Relaxed surfaces of Bi4Cu4Se9 (Pnma)

Miller indices refer to the conventional cell with roughly a = 33.0 Å, b = 4.1 Å, c = 12.3 Å. A slab's termination, or an adsorbate's site, needn't be the most stable one. Unless it was free, the lattice is the bulk crystal's, which may come from another functional.

A (100) slab (16 Bi, 16 Cu and 36 Se atoms), relaxed in r2SCAN+rVV10:
68
Lattice="4.0801 0 0 0 12.1946 0 0 0 46.095" pbc="T T F"
Se 1.02 0.032 6.949
Bi 3.06 1.761 7.657
Se 3.06 9.343 8.44
Cu 1.02 10.495 8.54
Se 1.02 3.974 8.887
Cu 3.06 5.017 9.578
Se 3.06 7.364 9.913
Se 3.06 0.986 10.233
Cu 3.06 10.821 10.304
Bi 1.02 2.815 11.37
Se 1.02 10.259 11.699
Bi 1.02 7.51 11.955
Se 3.06 4.775 12.084
Se 3.06 1.404 13.836
Bi 3.06 10.67 13.998
Se 3.06 7.771 14.266
Cu 3.06 5.289 14.45
Cu 1.02 6.976 15.366
Se 1.02 4.441 15.503
Bi 1.02 1.522 15.801
Se 1.02 10.804 15.965
Se 1.02 7.365 17.718
Bi 3.06 4.783 17.793
Se 3.06 1.984 18.108
Bi 3.06 9.281 18.426
Cu 1.02 1.333 19.396
Se 1.02 11.15 19.548
Se 1.02 4.968 19.868
Cu 3.06 1.764 20.948
Se 3.06 8.201 20.95
Se 1.02 2.953 21.254
Cu 1.02 6.915 21.279
Bi 1.02 10.332 22.136
Se 3.06 0.042 22.572
Se 1.02 6.139 23.523
Bi 3.06 4.235 23.959
Cu 3.06 0.818 24.816
Se 3.06 9.05 24.841
Se 1.02 2.104 25.145
Cu 1.02 7.861 25.147
Se 3.06 11.065 26.227
Se 3.06 5.053 26.547
Cu 3.06 7.43 26.699
Bi 1.02 3.184 27.669
Se 1.02 8.082 27.987
Bi 1.02 10.88 28.302
Se 3.06 1.267 28.377
Se 3.06 4.707 30.13
Bi 3.06 7.619 30.294
Se 3.06 10.539 30.592
Cu 3.06 0.879 30.729
Cu 1.02 11.386 31.645
Se 1.02 1.673 31.829
Bi 1.02 4.572 32.097
Se 1.02 7.501 32.259
Se 1.02 10.872 34.011
Bi 3.06 1.412 34.14
Se 3.06 4.162 34.396
Bi 3.06 8.912 34.725
Cu 1.02 4.723 35.791
Se 1.02 7.084 35.862
Se 1.02 1.267 36.182
Cu 1.02 11.115 36.517
Se 3.06 10.071 37.208
Cu 3.06 4.398 37.555
Se 1.02 3.245 37.655
Bi 1.02 7.859 38.438
Se 3.06 6.129 39.146

A (201) slab (32 Bi, 32 Cu and 72 Se atoms), relaxed in r2SCAN+rVV10 with the first 72 atoms held:
136
Lattice="4.0801 0 0 0 40.7165 0 0 0 33.4852" pbc="T T F"
Se 3.06 12.448 11.589
Cu 1.02 37.219 12.094
Se 3.06 15.623 12.203
Bi 3.06 26.115 12.204
Bi 1.02 0.402 12.259
Se 3.06 31.301 12.538
Cu 1.02 22.049 12.576
Cu 3.06 35.727 12.669
Se 3.06 38.192 12.848
Se 3.06 5.912 12.938
Se 3.06 17.936 12.986
Cu 1.02 4.502 13.184
Se 1.02 9.451 13.344
Cu 3.06 10.813 13.33
Se 1.02 24.342 13.296
Bi 1.02 14.075 13.597
Bi 1.02 29.675 13.625
Se 3.06 1.197 14.043
Se 1.02 35.093 13.953
Cu 1.02 18.385 14.132
Cu 3.06 3.529 14.452
Se 1.02 20.717 14.541
Se 3.06 27.537 14.631
Bi 3.06 7.839 14.988
Bi 3.06 32.955 14.96
Se 3.06 12.463 15.24
Cu 1.02 11.101 15.254
Se 3.06 38.289 15.288
Cu 3.06 17.412 15.401
Se 1.02 3.978 15.599
Se 1.02 16.002 15.646
Se 1.02 24.439 15.736
Cu 1.02 26.903 15.915
Se 1.02 31.329 16.047
Cu 3.06 40.581 16.008
Bi 3.06 21.512 16.325
Se 1.02 6.291 16.381
Bi 1.02 36.515 16.38
Cu 3.06 25.411 16.49
Se 1.02 9.466 16.995
Se 1.02 0.362 17.238
Se 3.06 18.949 17.226
Bi 3.06 14.432 17.413
Se 3.06 34.483 17.462
Se 1.02 28.22 17.905
Bi 3.06 2.586 18.24
Se 3.06 37.981 18.508
Se 1.02 12.93 18.666
Se 1.02 21.845 18.742
Bi 3.06 30.233 18.738
Cu 1.02 6.334 18.783
Se 3.06 25.145 18.843
Cu 1.02 34.085 18.764
Bi 3.06 10.039 18.957
Bi 1.02 19.179 19.392
Se 1.02 4.073 19.506
Se 3.06 7.373 19.607
Cu 3.06 22.884 19.566
Cu 3.06 35.85 19.585
Bi 1.02 39.702 19.611
Se 3.06 16.288 19.683
Se 1.02 31.954 19.841
Bi 1.02 26.633 20.109
Se 3.06 0.999 20.444
Bi 1.02 14.786 20.936
Se 1.02 35.452 20.887
Se 1.02 10.269 21.124
Se 3.06 28.856 21.112
Se 3.06 19.752 21.354
Cu 1.02 3.807 21.859
Se 3.06 22.928 21.968
Bi 3.06 33.42 21.969
Se 1.02 2.356 7.158
Se 3.06 11.353 7.488
Se 1.02 33.777 7.572
Bi 3.06 8.461 7.716
Se 3.06 26.882 7.99
Se 1.02 20.924 8.089
Se 1.02 6.556 8.313
Se 3.06 30.634 8.492
Bi 3.06 35.616 8.557
Se 1.02 14.652 8.846
Se 3.06 17.771 8.844
Bi 3.06 2.782 8.907
Cu 1.02 26.494 8.946
Bi 3.06 22.707 9.056
Bi 1.02 12.034 9.445
Cu 1.02 39.705 9.496
Cu 3.06 28.572 9.628
Se 3.06 0.121 9.74
Cu 3.06 15.519 9.718
Bi 1.02 32.121 9.722
Se 1.02 37.416 9.753
Bi 1.02 19.127 10.128
Se 1.02 24.547 10.236
Se 3.06 9.174 10.326
Se 3.06 34.252 10.826
Bi 1.02 7.39 11.108
Se 1.02 28.201 11.124
Se 1.02 2.954 11.389
Se 3.06 21.44 11.426
Bi 1.02 7.637 21.959
Cu 3.06 2.419 22.427
Se 3.06 4.882 22.387
Cu 1.02 29.331 22.463
Se 3.06 38.514 22.496
Se 3.06 25.324 22.611
Se 3.06 13.102 22.675
Cu 1.02 11.624 23.042
Se 1.02 16.728 23.222
Cu 3.06 18.208 23.194
Se 1.02 31.711 23.192
Bi 1.02 36.793 23.539
Se 1.02 1.719 23.603
Bi 1.02 21.524 23.597
Se 3.06 8.138 23.914
Cu 1.02 25.527 23.95
Cu 3.06 10.466 24.418
Cu 3.06 5.801 24.522
Cu 1.02 18.786 24.536
Se 1.02 27.971 24.51
Se 3.06 34.647 24.562
Bi 3.06 14.907 24.679
Cu 3.06 24.33 24.825
Bi 3.06 29.944 24.8
Bi 3.06 40.112 24.784
Se 3.06 19.803 25.214
Cu 1.02 33.302 25.167
Se 1.02 11.14 25.365
Se 1.02 23.458 25.579
Se 1.02 38.612 25.932
Bi 1.02 2.657 26.138
Se 1.02 13.459 26.118
Cu 3.06 32.456 26.29
Se 3.06 4.496 26.401
Se 1.02 31.6 26.973

A (001) slab (32 Bi, 32 Cu and 72 Se atoms), relaxed in r2SCAN+rVV10 with the first 56 atoms held:
136
Lattice="8.1601 0 0 0 32.6036 0 0 0 26.6546" pbc="T T F"
Se 3.06 10.248 11.269
Se 7.14 10.248 11.269
Se 1.02 3.228 11.388
Se 5.1 3.228 11.388
Bi 1.02 25.37 11.526
Bi 5.1 25.37 11.526
Cu 1.02 6.044 11.603
Cu 5.1 6.044 11.603
Se 3.06 16.94 11.718
Se 7.14 16.94 11.718
Bi 3.06 0.913 11.862
Bi 7.14 0.913 11.862
Cu 3.06 4.505 12.036
Cu 7.14 4.505 12.036
Se 1.02 31.564 11.966
Se 5.1 31.564 11.966
Se 1.02 13.489 12.108
Se 5.1 13.489 12.108
Bi 1.02 19.215 12.068
Bi 5.1 19.215 12.068
Se 3.06 21.289 12.256
Se 7.14 21.289 12.256
Se 1.02 27.961 12.34
Se 5.1 27.961 12.34
Cu 1.02 15.841 12.522
Cu 5.1 15.841 12.522
Cu 1.02 9.91 12.552
Cu 5.1 9.91 12.552
Se 1.02 7.667 13.327
Se 5.1 7.667 13.327
Se 3.06 24.937 13.43
Se 7.14 24.937 13.43
Cu 3.06 16.763 14.236
Cu 7.14 16.763 14.236
Cu 3.06 22.693 14.206
Cu 7.14 22.693 14.206
Se 3.06 4.643 14.418
Se 7.14 4.643 14.418
Se 1.02 11.314 14.501
Se 5.1 11.314 14.501
Bi 3.06 13.389 14.689
Bi 7.14 13.389 14.689
Se 3.06 19.114 14.65
Se 7.14 19.114 14.65
Cu 1.02 28.099 14.722
Cu 5.1 28.099 14.722
Se 3.06 1.04 14.792
Se 7.14 1.04 14.792
Bi 1.02 31.69 14.896
Bi 5.1 31.69 14.896
Se 1.02 15.664 15.04
Se 5.1 15.664 15.04
Bi 3.06 7.234 15.232
Bi 7.14 7.234 15.232
Cu 3.06 26.559 15.155
Cu 7.14 26.559 15.155
Se 0.231 23.838 7.061
Se 5.889 23.838 7.061
Se 3.06 8.598 7.354
Se 1.018 11.655 8.316
Se 5.102 11.655 8.316
Se 3.06 4.886 8.384
Se 7.14 4.894 8.384
Se 0.989 29.668 8.4
Se 5.131 29.668 8.4
Se 1.05 15.145 8.473
Se 5.07 15.145 8.473
Cu 0.962 25.525 8.475
Cu 5.158 25.525 8.475
Bi 1.026 2.847 8.729
Bi 5.094 2.847 8.729
Bi 3.06 16.939 8.868
Bi 7.14 16.893 8.89
Se 3.06 0.578 8.963
Se 7.14 0.575 8.967
Cu 0.976 22.858 9.005
Cu 5.144 22.858 9.005
Bi 1.218 9.15 9.231
Bi 4.902 9.15 9.231
Cu 7.14 20.629 9.229
Se 3.06 26.371 9.21
Cu 1.024 31.85 9.233
Cu 5.096 31.85 9.233
Se 1.009 19.391 9.282
Se 5.111 19.391 9.282
Cu 3.06 20.613 9.307
Se 7.14 26.498 9.449
Bi 7.14 12.673 10.045
Se 3.06 22.82 10.038
Bi 3.06 12.86 10.093
Bi 3.06 29.002 10.123
Se 7.14 22.722 10.303
Bi 7.14 29.107 10.289
Se 3.06 6.258 10.38
Se 7.14 6.284 10.365
Se 1.02 22.13 15.315
Se 5.1 22.13 15.315
Se 3.06 29.361 15.302
Se 7.14 29.361 15.302
Se 1.019 26.32 16.388
Se 5.101 26.32 16.388
Se 0.945 9.846 16.538
Se 5.175 9.846 16.538
Bi 0.983 3.533 16.561
Bi 5.137 3.533 16.561
Bi 1.027 19.687 16.69
Bi 5.093 19.687 16.69
Bi 3.06 23.381 17.028
Bi 7.14 23.382 17.091
Cu 3.06 10.664 17.188
Cu 7.14 0.652 17.466
Cu 3.06 0.785 17.458
Se 0.82 6.136 17.541
Se 5.3 6.136 17.541
Se 7.14 13.247 17.511
Cu 0.95 11.962 17.63
Cu 5.17 11.962 17.63
Se 3.06 13.158 17.55
Se 1.051 32.003 17.814
Se 5.07 32.003 17.814
Cu 3.06 6.221 17.851
Cu 7.14 10.106 17.872
Bi 1.019 15.675 17.881
Bi 5.101 15.675 17.881
Bi 3.06 29.757 17.981
Bi 7.14 29.759 17.978
Se 7.14 17.436 18.326
Se 3.06 17.452 18.323
Se 7.14 21.041 18.33
Se 3.06 21.053 18.316
Se 7.14 2.812 18.36
Se 3.06 2.952 18.356
Se 1.008 27.711 18.37
Se 5.112 27.711 18.37
Cu 7.14 7.276 18.622
Se 7.14 9.126 19.893

A (011) slab (48 Bi, 48 Cu and 108 Se atoms), relaxed in r2SCAN+rVV10 with the first 76 atoms held:
204
Lattice="12.8591 0 0 0 32.6036 0 0 0 27.1707" pbc="T T F"
Cu 12.278 6.044 11.247
Cu 5.848 10.258 11.247
Se 12.482 3.228 11.315
Se 6.052 13.074 11.315
Bi 8.189 7.234 12.03
Bi 1.759 9.068 12.03
Se 1.629 19.53 11.986
Se 8.058 29.375 11.986
Cu 1.833 22.346 12.055
Cu 8.262 26.559 12.055
Se 8.606 1.04 12.17
Bi 2.274 2.913 12.202
Bi 8.703 13.389 12.202
Se 2.177 15.262 12.17
Se 8.741 19.114 12.215
Se 2.311 29.791 12.215
Se 8.961 4.643 12.288
Se 2.531 11.659 12.288
Cu 9.134 16.763 12.346
Cu 2.704 32.143 12.346
Cu 9.162 22.693 12.356
Cu 2.732 26.212 12.356
Se 3.468 23.968 12.602
Se 9.897 24.937 12.602
Cu 11.22 4.505 13.044
Cu 4.79 11.797 13.044
Se 11.011 21.289 12.974
Se 4.581 27.616 12.974
Bi 11.385 0.913 13.099
Bi 4.955 15.389 13.099
Se 11.522 16.94 13.145
Se 5.092 31.966 13.145
Se 5.517 6.054 13.287
Se 11.947 10.248 13.287
Bi 6.278 19.831 13.542
Bi 12.707 29.074 13.542
Bi 6.538 3.529 13.629
Se 12.756 6.371 13.558
Se 6.327 9.931 13.558
Bi 0.109 12.772 13.629
Se 0.06 22.673 13.613
Se 6.489 26.232 13.613
Se 7.299 22.355 13.883
Se 0.869 26.55 13.883
Se 1.294 0.638 14.026
Se 7.724 15.664 14.026
Bi 1.431 17.215 14.071
Cu 1.596 20.807 14.126
Cu 8.025 28.099 14.126
Bi 7.861 31.69 14.071
Se 1.805 4.987 14.196
Se 8.235 11.314 14.196
Se 9.348 7.667 14.569
Se 2.918 8.635 14.569
Cu 3.682 0.461 14.824
Cu 3.654 6.392 14.815
Cu 10.083 9.91 14.815
Cu 10.111 15.841 14.824
Se 3.855 20.945 14.882
Se 10.284 27.961 14.882
Se 4.075 2.813 14.956
Se 10.505 13.489 14.956
Se 4.21 17.342 15.001
Bi 10.542 19.215 14.968
Bi 4.112 29.69 14.968
Se 10.639 31.564 15.001
Cu 10.983 6.044 15.116
Cu 4.554 10.258 15.116
Bi 4.627 23.536 15.141
Bi 11.056 25.37 15.141
Se 11.187 3.228 15.184
Se 4.758 13.074 15.184
Se 0.334 19.53 15.855
Cu 0.538 22.346 15.924
Cu 6.968 26.559 15.924
Se 6.763 29.375 15.855
Bi 0.384 19.279 7.543
Bi 6.813 29.627 7.543
Se 10.239 4.623 8.089
Se 3.809 11.679 8.089
Se 2.95 19.722 8.117
Se 9.379 29.183 8.117
Se 10.039 19.177 8.287
Se 3.609 29.728 8.287
Bi 9.299 7.136 8.351
Bi 2.869 9.166 8.351
Se 4.927 23.76 8.388
Se 11.357 25.145 8.388
Se 9.856 1.178 8.499
Se 3.427 15.124 8.499
Cu 3.28 22.139 8.507
Cu 9.709 26.767 8.507
Cu 10.505 23.125 9.112
Cu 4.075 25.781 9.112
Se 12.845 17.059 9.151
Se 12.258 21.394 9.19
Se 5.828 27.512 9.19
Se 6.415 31.846 9.151
Bi 12.484 1.136 9.343
Cu 12.194 4.649 9.288
Se 7 6.116 9.328
Se 0.57 10.186 9.328
Cu 5.764 11.653 9.288
Bi 6.054 15.165 9.343
Cu 10.397 17.134 9.31
Cu 3.968 31.771 9.31
Se 1.097 6.186 9.516
Se 7.527 10.116 9.516
Bi 7.81 19.799 9.723
Bi 1.38 29.107 9.723
Bi 8.106 3.602 9.848
Bi 1.677 12.699 9.848
Se 1.341 22.723 9.759
Se 7.771 26.183 9.759
Se 8.53 22.389 10.04
Se 2.1 26.517 10.04
Se 3.001 4.789 10.149
Se 9.431 11.513 10.149
Bi 2.735 17.189 10.126
Bi 9.164 31.717 10.126
Se 2.531 0.743 10.227
Se 8.961 15.558 10.227
Cu 2.898 20.685 10.395
Cu 9.328 28.221 10.395
Se 10.628 7.711 10.701
Se 4.198 8.59 10.701
Bi 5.872 23.535 10.926
Bi 12.302 25.371 10.926
Se 5.477 2.949 11.022
Se 11.906 13.353 11.022
Se 5.569 17.229 11.022
Se 5.185 20.905 11.009
Se 11.614 28 11.009
Se 11.999 31.677 11.022
Bi 11.823 19.221 11.129
Bi 5.393 29.684 11.129
Cu 4.819 0.707 11.173
Cu 11.249 15.595 11.173
Cu 4.326 6.291 11.304
Cu 10.756 10.011 11.304
Cu 8.489 22.593 15.867
Cu 2.06 26.313 15.867
Bi 0.993 2.919 16.042
Bi 7.422 13.382 16.042
Cu 7.997 17.009 15.998
Cu 1.567 31.897 15.998
Se 7.247 0.927 16.149
Se 0.817 15.375 16.149
Se 7.339 19.251 16.148
Se 0.91 29.655 16.148
Se 7.631 4.604 16.161
Bi 6.944 7.233 16.245
Bi 0.514 9.069 16.245
Se 1.201 11.698 16.161
Se 2.188 24.013 16.47
Se 8.618 24.892 16.47
Cu 9.917 4.383 16.775
Cu 3.488 11.919 16.775
Se 10.285 17.045 16.944
Se 3.855 31.86 16.944
Bi 10.081 0.887 17.044
Bi 3.652 15.415 17.044
Se 9.815 21.091 17.022
Se 3.385 27.815 17.022
Se 4.286 6.087 17.131
Se 10.716 10.215 17.131
Bi 4.71 19.904 17.323
Bi 11.139 29.001 17.323
Bi 5.006 3.497 17.447
Se 11.474 6.421 17.411
Se 5.045 9.881 17.411
Bi 11.436 12.805 17.447
Se 11.719 22.488 17.655
Se 5.289 26.418 17.655
Bi 0.332 17.438 17.827
Se 5.816 22.417 17.843
Se 12.246 26.488 17.843
Bi 6.762 31.467 17.827
Cu 2.418 0.832 17.86
Cu 8.848 15.469 17.86
Cu 0.622 20.951 17.883
Cu 7.052 27.955 17.883
Se 12.83 0.757 18.019
Se 0.558 5.092 17.981
Se 6.988 11.21 17.981
Se 6.401 15.544 18.019
Cu 2.311 6.823 18.059
Cu 8.74 9.479 18.059
Cu 9.536 5.837 18.663
Cu 3.107 10.465 18.663
Se 2.959 17.48 18.672
Se 9.389 31.426 18.672
Se 7.888 7.458 18.783
Se 1.459 8.844 18.783
Bi 3.517 23.438 18.82
Bi 9.947 25.468 18.82
Se 2.777 2.875 18.884
Se 9.207 13.427 18.884
Se 9.866 3.42 19.054
Se 3.436 12.881 19.054
Se 2.577 20.924 19.082
Se 9.006 27.981 19.082
Bi 12.432 2.977 19.628
Bi 6.003 13.325 19.628

A (111) slab (48 Bi, 48 Cu and 108 Se atoms), relaxed in r2SCAN+rVV10 with the first 87 atoms held:
204
Lattice="12.8591 0 0 1.2946 32.8324 0 0 0 28.0109" pbc="T T F"
Se 11.799 12.55 11.464
Cu 2.89 19.914 11.503
Se 8.961 3.623 11.615
Se 6.052 12.11 11.642
Cu 11.406 14.901 11.611
Se 7.784 25.362 11.632
Bi 8.189 6.227 11.664
Se 6.387 31.111 11.843
Bi 1.759 8.048 11.88
Se 2.164 25.646 11.938
Bi 1.143 28.193 11.896
Se 5.504 16.37 11.963
Bi 12.679 32.657 11.98
Bi 11.836 18.234 12.151
Cu 11.22 3.397 12.349
Se 5.15 19.962 12.27
Se 2.531 10.591 12.442
Cu 9.32 27.155 12.362
Bi 8.703 12.318 12.56
Se 2.177 14.182 12.748
Bi 9.155 30.728 12.731
Bi 6.538 2.36 12.815
Se 5.517 4.907 12.773
Bi 5.921 22.504 12.831
Se 2.589 32.274 12.868
Bi 12.351 24.326 13.047
Se 12.756 5.19 13.079
Cu 9.134 15.652 13.1
Se 1.629 18.442 13.069
Se 11.579 26.929 13.096
Cu 4.79 10.639 13.208
Se 8.741 18.003 13.247
Se 11.947 9.072 13.267
Bi 5.407 28.637 13.386
Se 6.327 8.725 13.499
Cu 1.833 21.231 13.469
Se 1.805 3.741 13.55
Se 11.934 30.493 13.639
Cu 4.977 32.004 13.64
Bi 4.955 14.199 13.686
Cu 9.162 21.54 13.809
Bi 12.968 11.538 13.904
Se 11.522 15.734 13.915
Se 4.075 1.492 14.048
Cu 8.262 25.415 13.965
Se 9.348 6.357 14.236
Se 3.468 22.777 14.203
Cu 2.732 25.034 14.223
Se 8.058 28.219 14.229
Se 11.187 1.877 14.324
Cu 3.654 5.062 14.33
Se 2.918 7.319 14.35
Se 8.235 10.024 14.296
Se 11.011 20.073 14.258
Se 9.897 23.739 14.317
Se 2.311 28.605 14.505
Cu 10.983 4.682 14.588
Se 7.724 14.363 14.639
Bi 6.278 18.558 14.649
Cu 10.083 8.556 14.745
Bi 1.431 15.898 14.867
Cu 2.704 30.925 14.913
Se 8.606 32.436 14.915
Se 4.581 26.356 15.003
Cu 4.554 8.866 15.085
Se 12.919 21.372 15.055
Bi 0.979 1.46 15.168
Se 10.505 12.094 15.306
Cu 1.596 19.458 15.345
Se 7.299 21.025 15.286
Se 7.666 3.167 15.457
Bi 6.894 5.771 15.506
Se 4.758 11.654 15.484
Cu 10.111 14.445 15.453
Se 6.489 24.906 15.474
Bi 0.465 7.592 15.722
Bi 12.707 27.737 15.739
Se 5.092 30.655 15.686
Se 4.21 15.914 15.805
Se 13.728 25.19 15.78
Bi 11.385 32.201 15.823
Bi 10.542 17.778 15.993
Se 3.855 19.506 16.112
Cu 9.925 2.941 16.191
Cu 8.025 26.699 16.204
Se 1.237 10.135 16.284
Bi 7.409 11.862 16.402
Se 9.797 0.788 7.465
Se 10.287 4.282 7.519
Bi 9.302 6.79 8.061
Bi 12.518 0.605 8.292
Bi 2.888 8.629 8.26
Se 3.842 11.119 8.419
Bi 13.286 18.542 8.582
Se 7.028 5.583 8.832
Cu 12.158 4.122 8.873
Se 1.113 5.622 8.901
Bi 10.465 31.397 8.877
Se 2.49 0.03 8.98
Bi 8.258 3.044 8.972
Se 3.45 14.459 9.12
Se 3.077 4.199 9.24
Se 9.993 18.64 9.248
Se 0.571 9.493 9.343
Se 2.945 18.818 9.311
Se 7.623 9.383 9.419
Se 13.154 31.078 9.567
Cu 5.756 10.786 9.666
Bi 6.668 29.19 9.853
Se 12.784 16.184 9.972
Bi 6.073 14.507 10.058
Cu 10.266 16.529 10.099
Se 5.412 2.041 10.155
Bi 1.643 11.96 10.191
Se 5.267 23.215 10.203
Se 9.482 10.773 10.269
Se 12.207 20.485 10.325
Se 11.745 24.235 10.306
Cu 5.793 32.73 10.306
Se 12.464 2.342 10.414
Cu 3.302 22.161 10.412
Se 10.64 6.951 10.458
Se 4.202 7.701 10.521
Se 9.291 28.743 10.45
Cu 10.527 22.337 10.699
Cu 9.824 25.303 10.695
Se 3.603 29.014 10.735
Cu 4.359 5.356 10.791
Cu 12.655 5.694 10.823
Cu 3.502 31.353 10.763
Bi 2.535 2.085 10.929
Se 8.97 14.749 10.853
Bi 2.706 16.358 10.916
Bi 7.805 19.011 10.861
Se 8.545 0.056 11.014
Cu 4.141 25.055 10.969
Se 5.858 26.811 11.071
Cu 6.221 8.792 11.188
Cu 10.784 9.159 11.257
Se 1.249 21.792 11.268
Se 8.534 21.529 11.48
Bi 8.032 30.066 16.46
Bi 5.032 1.857 16.578
Se 4.312 4.464 16.579
Bi 4.8 22.132 16.6
Se 0.814 13.807 16.735
Cu 8.028 15.49 16.733
Se 14.089 31.704 16.733
Bi 11.223 23.784 16.811
Se 10.277 26.394 16.84
Se 11.574 4.787 16.853
Cu 3.517 10.308 16.932
Se 13.248 17.928 16.96
Se 10.72 8.571 17.073
Se 7.386 17.703 17.128
Se 4.999 8.246 17.325
Cu 8.5 21.014 17.294
Se 10.623 29.952 17.301
Se 0.573 3.283 17.426
Cu 13.145 21.322 17.363
Cu 2.283 5.045 17.484
Bi 3.64 13.765 17.607
Bi 11.427 11.1 17.695
Se 10.299 15.391 17.694
Cu 6.682 24.486 17.75
Cu 2.099 24.814 17.742
Bi 4.274 28.182 17.674
Cu 4.032 31.584 17.691
Se 2.73 1.089 17.802
Cu 9.528 4.854 17.785
Cu 8.713 7.748 17.804
Se 2.29 22.467 17.943
Se 9.925 1.368 18.038
Se 6.946 9.503 18.057
Se 8.691 23.223 18.067
Se 6.978 27.804 18.141
Se 7.555 5.815 18.212
Se 1.339 6.984 18.285
Se 9.833 19.401 18.253
Cu 1.931 30.119 18.343
Cu 8.843 13.731 18.415
Bi 4.688 18.249 18.427
Se 13.78 27.984 18.357
Cu 2.974 8.596 18.516
Bi 12.445 0.874 18.64
Se 6.396 13.774 18.569
Bi 13.204 15.658 18.633
Cu 13.544 19.333 18.882
Se 11.702 20.757 19.108
Se 9.201 11.574 19.176
Se 5.848 20.692 19.168
Se 3.394 26.006 19.237
Se 3.367 11.023 19.284
Bi 11.152 27.185 19.308
Se 2.981 15.655 19.453
Se 3.959 30.152 19.53
Se 5.32 24.55 19.643
Se 12.29 24.692 19.58
Cu 7.152 26.023 19.697
Bi 5.921 11.393 19.92
Se 2.577 19.112 20.182
Bi 3.554 21.644 20.234
Bi 9.972 23.551 20.487
Se 9.031 25.969 21.039
